Relaxed structures: Im-3m Li(100) on Pm-3m HoMg(100)

5 cells of Li(100) on 4 of HoMg(100), with [012] along [010]; the film is strained by −3.1% and −3.1% in the plane and +6.3% along its normal. The learned potential PET-MAD placed the film on the substrate, for up to three pairs of terminations. DFT then relaxed up to 6 Å on each side of the interface, with the rest of the substrate held and the rest of the film rigid, and the same atoms of each slab alone.

The interface (Ho16Li35Mg16), relaxed in r2SCAN+rVV10:
67
Lattice="7.5273 0 0 0 7.5273 0 0 0 40.32" pbc="T T F"
Mg 1.881 1.882 6.902
Mg 5.645 1.882 6.902
Mg 1.881 5.645 6.902
Mg 5.645 5.645 6.902
Ho 3.762 0 8.876
Ho 7.525 0 8.876
Ho 3.762 3.763 8.876
Ho 7.525 3.763 8.876
Mg 1.883 1.881 10.803
Mg 5.647 1.881 10.803
Mg 1.883 5.645 10.803
Mg 5.647 5.645 10.803
Ho 0 0 12.695
Ho 3.764 0 12.695
Ho 0 3.764 12.695
Ho 3.764 3.764 12.695
Mg 1.882 1.882 14.577
Mg 5.646 1.882 14.577
Mg 1.882 5.646 14.577
Mg 5.646 5.646 14.577
Ho 3.751 0.013 16.438
Ho 3.767 3.748 16.428
Ho 7.516 3.763 16.44
Ho 0.009 7.525 16.427
Mg 1.893 5.618 18.307
Mg 5.617 5.68 18.296
Mg 5.669 1.837 18.353
Mg 1.845 1.895 18.366
Ho 3.814 3.745 20.138
Ho 3.705 0 20.214
Ho 7.472 3.816 20.198
Ho 0.008 7.457 20.183
Li 5.744 1.833 22.104
Li 1.832 1.963 22.055
Li 2.001 5.242 22.249
Li 5.318 5.81 22.294
Li 0.197 7.046 23.372
Li 7.044 4.199 23.65
Li 3.902 3.436 23.828
Li 3.077 7.355 23.779
Li 5.622 0.874 24.609
Li 1.002 2.072 24.612
Li 1.826 4.699 25.811
Li 4.95 5.834 25.845
Li 3.323 1.497 26.283
Li 6.302 3.043 26.296
Li 0.369 7.374 26.262
Li 5.604 0.72 27.929
Li 1.088 2.226 27.929
Li 4.099 3.731 27.929
Li 7.11 5.237 27.929
Li 2.593 6.742 27.929
Li 3.344 1.477 29.723
Li 6.354 2.982 29.723
Li 1.838 4.488 29.723
Li 4.849 5.993 29.723
Li 0.333 7.499 29.723
Li 5.601 0.729 31.535
Li 1.085 2.235 31.535
Li 4.095 3.74 31.535
Li 7.106 5.246 31.535
Li 2.59 6.751 31.535
Li 3.339 1.484 33.478
Li 6.35 2.99 33.478
Li 1.834 4.495 33.478
Li 4.845 6.001 33.478
Li 0.328 7.506 33.478

The strained slab of Im-3m Li(100) alone (Li35), relaxed in r2SCAN+rVV10:
35
Lattice="7.5273 0 0 0 7.5273 0 0 0 25.6" pbc="T T F"
Li 3.325 1.447 7.025
Li 6.335 2.957 7.023
Li 1.821 4.46 7.023
Li 4.831 5.967 7.03
Li 0.313 7.471 7.025
Li 5.584 0.698 9.086
Li 1.066 2.202 9.085
Li 4.077 3.704 9.085
Li 7.091 5.21 9.085
Li 2.571 6.717 9.085
Li 3.325 1.445 11.027
Li 6.336 2.953 11.028
Li 1.821 4.457 11.028
Li 4.831 5.962 11.025
Li 0.314 7.468 11.027
Li 5.584 0.692 12.799
Li 1.068 2.197 12.799
Li 4.079 3.703 12.799
Li 7.09 5.208 12.799
Li 2.573 6.714 12.799
Li 3.324 1.448 14.593
Li 6.335 2.954 14.593
Li 1.818 4.459 14.593
Li 4.829 5.965 14.593
Li 0.313 7.47 14.593
Li 5.581 0.701 16.405
Li 1.065 2.207 16.405
Li 4.076 3.712 16.405
Li 7.087 5.217 16.405
Li 2.57 6.723 16.405
Li 3.319 1.456 18.348
Li 6.33 2.961 18.348
Li 1.814 4.467 18.348
Li 4.825 5.972 18.348
Li 0.309 7.478 18.348

The interface (Ho16Li35Mg16), relaxed in r2SCAN+rVV10:
67
Lattice="7.5273 0 0 0 7.5273 0 0 0 40.32" pbc="T T F"
Ho 3.761 0.002 7.09
Ho 7.524 0.002 7.09
Ho 3.761 3.766 7.09
Ho 7.524 3.766 7.09
Mg 1.881 1.885 8.945
Mg 5.645 1.885 8.945
Mg 1.881 5.649 8.945
Mg 5.645 5.649 8.945
Ho 3.758 0.002 10.862
Ho 7.522 0.002 10.862
Ho 3.758 3.766 10.862
Ho 7.522 3.766 10.862
Mg 1.882 1.882 12.781
Mg 5.646 1.882 12.781
Mg 1.882 5.646 12.781
Mg 5.646 5.646 12.781
Ho 0 0 14.663
Ho 3.764 0 14.663
Ho 0 3.764 14.663
Ho 3.764 3.764 14.663
Mg 1.906 1.861 16.532
Mg 5.615 1.924 16.54
Mg 5.68 5.595 16.538
Mg 1.841 5.657 16.523
Ho 7.486 0.04 18.422
Ho 3.704 3.796 18.449
Ho 3.783 7.467 18.408
Ho 0.052 3.72 18.465
Mg 2.013 1.74 20.398
Mg 5.499 1.972 20.398
Mg 5.722 5.523 20.389
Mg 1.753 5.754 20.45
Li 7.358 0.106 21.74
Li 0.118 3.365 21.818
Li 3.937 7.384 21.763
Li 3.443 3.941 21.873
Li 5.821 5.028 23.232
Li 5.085 2.235 23.417
Li 1.991 1.527 23.602
Li 1.191 5.394 23.572
Li 3.748 6.547 24.346
Li 6.676 0.149 24.392
Li 7.45 2.824 25.487
Li 3.098 3.927 25.517
Li 4.419 1.136 26.021
Li 5.995 5.492 26.017
Li 1.45 7.111 26.002
Li 6.73 0.324 27.616
Li 2.214 1.83 27.616
Li 5.225 3.335 27.616
Li 0.709 4.841 27.616
Li 3.72 6.346 27.616
Li 4.47 1.081 29.409
Li 7.481 2.586 29.409
Li 2.964 4.092 29.409
Li 5.975 5.597 29.409
Li 1.459 7.103 29.409
Li 6.727 0.333 31.222
Li 2.211 1.839 31.222
Li 5.222 3.344 31.222
Li 0.705 4.85 31.222
Li 3.716 6.355 31.222
Li 4.466 1.088 33.165
Li 7.476 2.594 33.165
Li 2.96 4.099 33.165
Li 5.971 5.605 33.165
Li 1.455 7.11 33.165
